Relaxed point defects in In2ZnGeN4 (I-4)

Each is one defect in a periodic cell, named by the atoms that it adds and removes. Nearby atoms may have rearranged, and its site needn't be the most stable one. Unless it was free, the lattice is the bulk crystal's, which may come from another functional.

O in place of one N atom (Ge16In32N63OZn16, charge +1), relaxed in r2SCAN+rVV10:
128
Lattice="0 -9.4849 -9.3977 -9.4849 0 -9.3977 9.4849 0 -9.3977" pbc="T T T"
N -1.016 -8.378 -24.626
Ge 0.002 -9.48 -23.488
Ge 4.744 -9.484 -23.489
In 2.375 -7.106 -23.479
N -3.625 -8.465 -22.377
N 1.117 -8.46 -22.376
N -1.116 -5.768 -22.378
Zn -2.368 -9.484 -21.146
Zn 2.372 -9.484 -21.144
In 0 -7.112 -21.142
N -6.097 -8.233 -19.909
N -1.352 -8.224 -19.915
N 3.392 -8.224 -19.916
N -3.398 -6 -19.913
N 1.351 -5.999 -19.915
N -1.347 -3.481 -19.915
In -4.722 -9.483 -18.803
In 0.001 -9.483 -18.799
In 4.738 -9.483 -18.8
Ge -2.369 -7.111 -18.793
Ge 2.371 -7.113 -18.793
Ge 7.111 -7.112 -18.789
In 0.002 -4.743 -18.798
Ge 2.369 -2.374 -18.794
O -8.19 -8.138 -17.718
N -3.487 -8.132 -17.676
N 1.255 -8.134 -17.677
N 5.999 -8.134 -17.677
N -6.014 -6.1 -17.665
N -1.254 -6.09 -17.678
N 3.489 -6.09 -17.678
N -3.486 -3.393 -17.673
N 1.256 -3.389 -17.676
N -1.259 -1.349 -17.666
In -2.366 -9.482 -16.447
Zn -4.733 -7.112 -16.444
Zn 0.001 -7.113 -16.447
Zn 4.741 -7.112 -16.447
Zn 9.419 -7.06 -16.387
In -2.366 -4.743 -16.446
In 2.372 -4.744 -16.449
Zn -0.001 -2.379 -16.445
In 2.409 -0.039 -16.411
N -5.77 -8.361 -15.22
N -1.02 -8.37 -15.215
N 3.723 -8.372 -15.219
N -8.455 -5.859 -15.221
N -3.724 -5.852 -15.22
N 1.02 -5.853 -15.217
N 5.764 -5.853 -15.217
N -5.762 -3.628 -15.216
N -1.02 -3.628 -15.215
N 3.719 -3.626 -15.218
N -3.725 -1.115 -15.212
N 1.017 -1.104 -15.227
In -2.373 -7.111 -14.107
In 2.372 -7.113 -14.108
In 7.109 -7.113 -14.098
Ge -4.741 -4.741 -14.094
Ge 0 -4.742 -14.097
Ge 4.741 -4.74 -14.095
Ge 9.482 -4.742 -14.095
In -2.371 -2.373 -14.1
In 2.37 -2.379 -14.093
N -3.627 -8.458 -12.978
N 1.118 -8.462 -12.98
N -5.854 -5.761 -12.974
N -1.119 -5.762 -12.981
N 3.624 -5.766 -12.977
N -8.364 -3.724 -12.983
N -3.625 -3.72 -12.978
N 1.113 -3.72 -12.974
N 5.858 -3.718 -12.979
N -5.859 -1.02 -12.975
N -1.115 -1.018 -12.984
N 3.623 -1.021 -12.981
In -0.003 -7.113 -11.768
In 4.751 -7.111 -11.758
Zn 2.372 -4.739 -11.75
In -4.74 -2.372 -11.752
In -4.741 -7.111 -11.744
Zn -7.113 -4.742 -11.745
Zn -2.372 -4.741 -11.749
Zn 7.113 -4.741 -11.748
In -0.002 -2.364 -11.748
In 4.742 -2.37 -11.749
N -1.336 -8.218 -10.509
N -3.385 -6.001 -10.515
N 1.333 -6.009 -10.509
N -6.095 -3.477 -10.518
N -1.353 -3.481 -10.52
N 3.392 -3.489 -10.514
N -3.39 -1.259 -10.522
N 1.351 -1.257 -10.519
N 6.094 -1.256 -10.517
N -8.135 -1.246 -10.511
Ge 2.418 -7.069 -9.444
In -4.745 -4.743 -9.404
In -0.005 -4.723 -9.401
In 4.749 -4.736 -9.399
Ge -2.371 -2.368 -9.396
Ge 2.372 -2.367 -9.398
Ge 7.109 -2.375 -9.398
In 9.439 -0.046 -9.445
N -1.24 -6.096 -8.282
N -3.49 -3.392 -8.282
N 1.255 -3.39 -8.281
N -6.001 -1.332 -8.291
N -1.255 -1.348 -8.28
N 3.489 -1.349 -8.28
In -2.378 -4.736 -7.05
In 2.37 0.001 -7.052
In 2.369 -4.723 -7.045
Zn -4.74 -2.371 -7.048
Zn -0.001 -2.368 -7.048
Zn 4.742 -2.369 -7.049
In 7.097 -0.003 -7.046
N -1.021 -3.632 -5.821
N -3.725 -1.106 -5.821
N 1.021 -1.112 -5.819
In -2.373 -2.368 -4.705
In 2.373 -2.366 -4.705
Ge 0 -0.001 -4.7
Ge 4.739 0 -4.698
N -1.115 -1.022 -3.578
In 0 -2.38 -2.361
Zn -2.374 -0.001 -2.353
Zn 2.37 0 -2.36
